Relaxed crystal structures

V3S4 (C2/m), relaxed in PBE:
{"group": "C2/m", "cell": {"a": 12.65, "b": 3.241, "c": 5.847, "beta": 115.46}, "sites": [["V", "2a", 0, 0, 0], ["V", "4i", 0.2576, 0, 0.3167], ["S", "4i", 0.1102, 0, 0.4493], ["S", "4i", 0.3595, 0, 0.02]]}

LiVS2 (P-3m1), relaxed in PBE:
{"group": "P-3m1", "cell": {"a": 3.417, "c": 6.125}, "sites": [["V", "1a", 0, 0, 0], ["Li", "1b", 0, 0, 0.5], ["S", "2d", "1/3", "2/3", 0.2311]]}

VF2 (P42/mnm), relaxed in PBE:
{"group": "P4_2/mnm", "cell": {"a": 4.919, "c": 3.154}, "sites": [["V", "2a", 0, 0, 0], ["F", "4f", 0.3005, 0.3005, 0]]}

CdV2O4 (Fd-3m), relaxed in PBE:
{"group": "Fd-3m", "origin": 2, "cell": {"a": 8.718}, "sites": [["Cd", "8a", 0.125, 0.125, 0.125], ["V", "16d", 0.5, 0.5, 0.5], ["O", "32e", 0.2673, 0.2673, 0.2673]]}

KV2O4 (P21/m), relaxed in PBE:
{"group": "P2_1/m", "cell": {"a": 5.057, "b": 5.833, "c": 6.64, "beta": 103.94}, "sites": [["K", "2e", 0.2065, 0.25, 0.5015], ["V", "2e", -0.003, 0.25, -0.0125], ["V", "2b", 0.5, 0, 0], ["O", "2e", 0.3818, 0.25, 0.1569], ["O", "2e", 0.615, 0.25, 0.8354], ["O", "4f", 0.8864, 0.0023, 0.1649]]}

Na2V3O6 (C2/m), relaxed in PBE:
{"group": "C2/m", "cell": {"a": 4.927, "b": 8.578, "c": 5.829, "beta": 104.16}, "sites": [["V", "2a", 0, 0, 0], ["V", "4g", 0, 0.3602, 0], ["Na", "4h", 0, 0.1724, 0.5], ["O", "4i", 0.7395, 0, 0.2227], ["O", "8j", 0.7261, 0.3307, 0.1852]]}

K3V5O10 (P1), relaxed in PBE:
{"group": "P1", "cell": {"a": 4.982, "b": 6.628, "c": 7.65, "alpha": 85.32, "beta": 71.04, "gamma": 77.47}, "sites": [["K", "1a", 0, 0, 0], ["K", "1a", 0.2706, 0.9952, 0.3456], ["K", "1a", 0.6764, 0.9998, 0.7013], ["V", "1a", 0.0416, 0.5069, 0.3282], ["V", "1a", 0.2609, 0.4884, 0.9097], ["V", "1a", 0.4081, 0.4988, 0.5706], ["V", "1a", 0.634, 0.499, 0.1496], ["V", "1a", 0.8927, 0.4875, 0.7291], ["O", "1a", 0.0301, 0.3366, 0.1379], ["O", "1a", 0.0657, 0.6747, 0.5378], ["O", "1a", 0.2273, 0.2868, 0.746], ["O", "1a", 0.2702, 0.6643, 0.1287], ["O", "1a", 0.4203, 0.3432, 0.3494], ["O", "1a", 0.4677, 0.6685, 0.7385], ["O", "1a", 0.6228, 0.3321, 0.9384], ["O", "1a", 0.6629, 0.6643, 0.3413], ["O", "1a", 0.8224, 0.3419, 0.5422], ["O", "1a", 0.8734, 0.654, 0.932]]}

K3V5Se10 (P1), relaxed in PBE:
{"group": "P1", "cell": {"a": 6.267, "b": 8.348, "c": 9.557, "alpha": 84.94, "beta": 70.47, "gamma": 75.44}, "sites": [["K", "1a", 0, 0, 0], ["K", "1a", 0.2084, 0.9906, 0.3647], ["K", "1a", 0.6337, 1.0025, 0.7299], ["V", "1a", 0.0421, 0.491, 0.3617], ["V", "1a", 0.2351, 0.4957, 0.9498], ["V", "1a", 0.3677, 0.4932, 0.5747], ["V", "1a", 0.5849, 0.4953, 0.1526], ["V", "1a", 0.7842, 0.4896, 0.7799], ["Se", "1a", -0.0028, 0.3311, 0.1603], ["Se", "1a", -0.0016, 0.6793, 0.5661], ["Se", "1a", 0.1846, 0.307, 0.7708], ["Se", "1a", 0.2089, 0.684, 0.1608], ["Se", "1a", 0.4153, 0.3043, 0.3641], ["Se", "1a", 0.4076, 0.6843, 0.757], ["Se", "1a", 0.5924, 0.2954, 0.9654], ["Se", "1a", 0.6184, 0.6505, 0.3626], ["Se", "1a", 0.7912, 0.3282, 0.5644], ["Se", "1a", 0.8181, 0.6726, 0.9635]]}

KV2Se4 (P-1), relaxed in PBE:
{"group": "P-1", "cell": {"a": 7.101, "b": 7.139, "c": 8.309, "alpha": 76.25, "beta": 102.83, "gamma": 119.99}, "sites": [["K", "2i", 0.3303, 0.6411, 0.5019], ["V", "2i", 0.2179, 0.2243, 0.0001], ["V", "2i", 0.7508, 0.209, 0.0025], ["Se", "2i", 0.9494, 0.0328, 0.2085], ["Se", "2i", 0.4494, 0.0553, 0.1925], ["Se", "2i", 0.44, 0.5589, 0.1595], ["Se", "2i", 0.9442, 0.5388, 0.1738]]}

CsV2Se4 (P-1), relaxed in PBE:
{"group": "P-1", "cell": {"a": 7.134, "b": 7.168, "c": 8.956, "alpha": 76.92, "beta": 102.1, "gamma": 120.03}, "sites": [["Cs", "2i", 0.33, 0.6434, 0.504], ["V", "2i", 0.2188, 0.2253, 0.0001], ["V", "2i", 0.7509, 0.2094, 0.0033], ["Se", "2i", 0.9473, 0.0344, 0.1931], ["Se", "2i", 0.446, 0.0561, 0.177], ["Se", "2i", 0.4375, 0.5613, 0.1461], ["Se", "2i", 0.9431, 0.5416, 0.1597]]}
